Relaxed crystal structures

Ti2B2C (R-3m), relaxed in r2SCAN:
{"group": "R-3m", "cell": {"a": 3.044, "c": 34.337}, "sites": [["Ti", "3a", 0, 0, 0], ["Ti", "3b", 0, 0, 0.5], ["Ti", "6c", 0, 0, 0.404], ["C", "6c", 0, 0, 0.2967], ["B", "6c", 0, 0, 0.1193], ["B", "6c", 0, 0, 0.2126]]}
